Relaxed surfaces of Na6Ti7O14 (R-3)

Miller indices refer to the conventional cell with roughly a = 7.9 Å, c = 16.4 Å. A slab's termination, or an adsorbate's site, needn't be the most stable one. Unless it was free, the lattice is the bulk crystal's, which may come from another functional.

A (0001) slab (12 Na, 28 O and 14 Ti atoms, net moment 0.7 μB), relaxed in r2SCAN:
54
Lattice="7.8924 0 0 -3.9462 6.8351 0 0 0 25.7684" pbc="T T F"
Na 2.694 0.743 7.486
Na 5.902 1.961 7.486
Na 3.243 4.13 7.486
O 3.946 2.278 8.903
O 6.196 0.374 9.113
O 1.172 1.282 9.113
O -1.105 3.251 9.137
O 1.683 4.252 9.137
O 4.471 5.179 9.113
O -0.578 6.167 9.137
Ti 0 4.557 10.027
Ti 4.468 0.746 10.168
Ti -0.469 1.579 10.155
Ti 2.359 2.593 10.168
Ti 5.012 3.496 10.168
Ti 2.814 5.64 10.155
Ti -2.345 6.452 10.155
O 2.779 0.951 11.241
O 5.679 1.931 11.241
O 0.557 2.949 11.239
O 3.381 3.953 11.241
O -1.671 4.878 11.239
O 1.113 5.843 11.239
O 0 0 11.378
Na 6.139 0.381 12.915
Na 1.207 1.328 12.915
Na -1.207 3.228 12.853
Na 1.754 4.176 12.853
Na 4.493 5.126 12.915
Na -0.547 6.266 12.853
O 0 4.557 14.39
O 4.512 0.604 14.527
O -0.557 1.608 14.529
O 2.213 2.626 14.527
O 5.114 3.605 14.527
O 2.833 5.549 14.529
O -2.275 6.514 14.529
Ti 2.88 1.061 15.601
Ti 5.534 1.964 15.601
Ti 0.469 2.978 15.613
Ti 3.425 3.81 15.601
Ti -1.602 4.94 15.613
Ti 1.133 5.752 15.613
Ti 0 0 15.742
O 6.209 0.305 16.631
O 1.105 1.305 16.631
O 4.524 5.225 16.631
O -1.172 3.275 16.656
O 1.696 4.183 16.656
O -0.524 6.212 16.656
O 3.946 2.278 16.866
Na 4.649 0.426 18.283
Na 1.991 2.595 18.283
Na 5.198 3.813 18.283

A (0001) slab (12 Na, 28 O and 14 Ti atoms, net moment 3.1 μB), relaxed in r2SCAN with the first 21 atoms held:
54
Lattice="7.8924 0 0 -3.9462 6.8351 0 0 0 24.2686" pbc="T T F"
O 0 4.557 9.894
Na 2.74 0.933 11.375
Na 5.714 1.906 11.375
Na 0.562 2.839 11.394
Na 3.384 3.996 11.375
Na -1.768 4.929 11.394
Na 1.206 5.902 11.394
O 3.946 2.278 12.874
O 6.162 0.348 13.033
O 1.166 1.325 13.033
O -1.105 3.281 13.027
O 1.657 4.238 13.027
O 4.511 5.162 13.033
O -0.553 6.151 13.027
Ti 4.442 0.741 14.128
Ti -0.495 1.537 14.105
Ti 2.367 2.618 14.128
Ti 5.03 3.476 14.128
Ti 0 4.557 14.117
Ti 2.863 5.637 14.105
Ti -2.367 6.496 14.105
O 2.811 1.022 7.739
O 5.602 1.923 7.739
O 0.586 2.859 7.708
O 3.426 3.89 7.739
O -1.763 4.898 7.708
O 1.177 5.913 7.708
O 0 0 7.762
Ti 6.201 0.352 8.634
Ti 1.151 1.289 8.634
Ti 3.946 2.278 8.59
Ti -1.073 3.314 8.642
Ti 1.613 4.249 8.642
Ti 4.487 5.194 8.634
Ti -0.54 6.107 8.642
O -0.56 1.652 9.736
O 2.796 5.524 9.736
O -2.236 6.494 9.736
O 4.534 0.664 9.785
O 2.254 2.576 9.785
O 5.05 3.595 9.785
O 2.785 0.956 15.22
O 5.672 1.933 15.22
O 0.555 2.959 15.22
O 3.382 3.945 15.22
O -1.661 4.875 15.22
O 1.107 5.836 15.22
O 0 0 15.368
Na -1.215 3.234 16.836
Na 1.753 4.166 16.836
Na -0.538 6.27 16.836
Na 6.117 0.392 16.863
Na 1.227 1.341 16.863
Na 4.494 5.101 16.863

A (10-11) slab (24 Na, 56 O and 28 Ti atoms), relaxed in r2SCAN:
108
Lattice="7.8924 0 0 0 11.8406 0 0 0 26.8099" pbc="T T F"
O 6.047 1.72 7.505
O 2.101 7.64 7.505
O 2.882 3.733 7.664
Na 1.282 5.446 7.672
O 6.828 9.653 7.664
Na 5.228 11.366 7.672
Ti 4.354 2.572 7.815
Ti 0.408 8.492 7.815
O 3.293 1.074 8.175
O 7.239 6.994 8.175
O 0.111 3.544 8.645
O 4.057 9.464 8.645
Ti 1.771 2.437 8.684
Ti 5.717 8.358 8.684
Na 6.23 5.161 8.803
Na 2.284 11.082 8.803
Ti 6.884 2.068 9.133
Ti 2.938 7.988 9.133
O 0.579 0.904 9.222
O 4.525 6.824 9.222
O 5.151 3.213 9.467
O 1.205 9.133 9.467
Na 3.399 4.87 9.722
Na 7.346 10.79 9.722
O 5.653 0.533 10.086
O 1.707 6.454 10.086
Ti 3.925 1.601 10.252
Ti 7.871 7.521 10.252
O 2.273 2.848 10.471
O 6.219 8.768 10.471
Na 0.553 4.413 10.799
Na 4.5 10.334 10.799
O 2.83 0.13 11.003
O 6.776 6.05 11.003
O 7.316 2.39 11.173
O 3.37 8.311 11.173
Ti 1.073 1.23 11.274
Ti 5.019 7.151 11.274
Na 5.717 3.999 11.634
Na 1.77 9.92 11.634
O 3.945 5.535 11.879
O 7.891 11.455 11.879
Ti 6.298 0.911 12.022
Ti 2.352 6.832 12.022
O 4.509 2.027 12.166
O 0.562 7.948 12.166
Na 2.745 3.641 12.569
Na 6.691 9.562 12.569
O 1.167 5.325 12.823
O 5.113 11.246 12.823
Ti 3.461 0.484 13.036
Ti 7.407 6.404 13.036
O 1.722 1.628 13.101
O 5.668 7.548 13.101
O 6.17 4.952 13.709
O 2.224 10.872 13.709
Ti 0.486 0.176 13.774
Ti 4.432 6.096 13.774
O 6.726 1.254 13.987
O 2.78 7.175 13.987
Na 5.148 2.938 14.241
Na 1.201 8.859 14.241
O 3.384 4.552 14.644
O 7.33 10.473 14.644
Ti 1.594 5.669 14.788
Ti 5.54 11.589 14.788
O 3.948 1.045 14.931
O 0.001 6.965 14.931
Na 2.176 2.58 15.176
Na 6.122 8.501 15.175
Ti 6.819 5.35 15.536
Ti 2.873 11.27 15.536
O 0.577 4.19 15.637
O 4.523 10.11 15.637
O 1.116 0.529 15.807
O 5.063 6.45 15.807
Na 7.339 2.167 16.01
Na 3.393 8.087 16.01
O 5.619 3.732 16.339
O 1.673 9.653 16.339
Ti 3.967 4.979 16.558
Ti 0.021 10.9 16.558
O 6.186 0.126 16.724
O 2.239 6.047 16.724
Na 4.493 1.71 17.087
Na 0.547 7.63 17.087
O 2.741 3.367 17.343
O 6.688 9.288 17.343
O 7.313 5.676 17.588
O 3.367 11.596 17.588
Ti 1.008 4.512 17.677
Ti 4.955 10.432 17.677
Na 1.662 1.419 18.007
Na 5.609 7.339 18.007
Ti 6.122 4.143 18.126
Ti 2.175 10.063 18.126
O 7.781 3.036 18.165
O 3.835 8.956 18.165
O 4.6 5.506 18.635
O 0.654 11.426 18.635
Ti 3.539 4.008 18.995
Ti 7.485 9.928 18.995
Na 6.61 1.134 19.138
O 5.01 2.847 19.146
Na 2.664 7.054 19.138
O 1.064 8.767 19.146
O 1.845 4.86 19.305
O 5.792 10.78 19.305
